Relaxed surfaces of HoNbO4 (C2/c)

Miller indices refer to the conventional cell with roughly a = 7.1 Å, b = 10.9 Å, c = 5.1 Å, beta = 131.8°. A slab's termination, or an adsorbate's site, needn't be the most stable one. Unless it was free, the lattice is the bulk crystal's, which may come from another functional.

A (010) slab (4 Ho, 4 Nb and 16 O atoms), relaxed in r2SCAN+rVV10:
24
Lattice="5.0638 0 0 -0.3693 5.2321 0 0 0 25.3761" pbc="T T F"
O 4.824 1.085 7.677
O 2.402 4.147 7.677
Nb 3.798 0 8.722
Ho 1.081 2.616 8.654
O 2.572 1.263 9.548
O 4.655 3.969 9.548
O 0.099 1.321 10.354
O 2.064 3.911 10.354
Nb 1.266 0 11.122
Ho 3.613 2.616 11.369
O 2.479 0.851 12.236
O 4.748 4.381 12.236
O 4.933 1.765 13.14
O 2.294 3.467 13.14
Ho 3.798 0 14.007
Nb 1.081 2.616 14.254
O 2.248 1.295 15.023
O -0.086 3.937 15.023
O 4.839 1.353 15.828
O 2.387 3.879 15.828
Ho 1.266 0 16.722
Nb 3.613 2.616 16.654
O 2.587 1.531 17.699
O 4.639 3.701 17.699

A (010) slab (6 Ho, 6 Nb and 24 O atoms), relaxed in r2SCAN+rVV10 with the first 16 atoms held:
36
Lattice="5.0638 0 0 -0.3693 5.2321 0 0 0 30.8068" pbc="T T F"
O 2.47 0.852 12.275
O -0.307 4.381 12.275
O -0.123 1.764 13.101
O 2.285 3.468 13.101
Ho 3.798 0 14.009
Nb 1.081 2.616 14.224
O 2.222 1.319 15.057
O -0.059 3.913 15.057
O 4.754 1.319 15.749
O 2.473 3.913 15.749
Nb 3.613 2.616 16.583
Ho 1.266 0 16.798
O 2.409 1.764 17.706
O 4.817 3.468 17.706
O 5.002 0.852 18.532
O 2.225 4.381 18.532
O 4.827 1.079 7.695
O 2.399 4.153 7.695
Nb 3.798 0 8.743
Ho 1.081 2.616 8.671
O 2.581 1.276 9.572
O 4.645 3.956 9.572
O 0.102 1.306 10.361
O 2.06 3.926 10.361
Nb 1.266 0 11.152
Ho 3.613 2.616 11.371
Ho 1.081 2.616 19.436
Nb 3.798 0 19.655
O 2.634 1.306 20.446
O 4.592 3.926 20.446
O 0.049 1.276 21.235
O 2.113 3.956 21.235
Nb 1.266 0 22.064
Ho 3.613 2.616 22.136
O 2.296 1.079 23.112
O -0.133 4.153 23.112
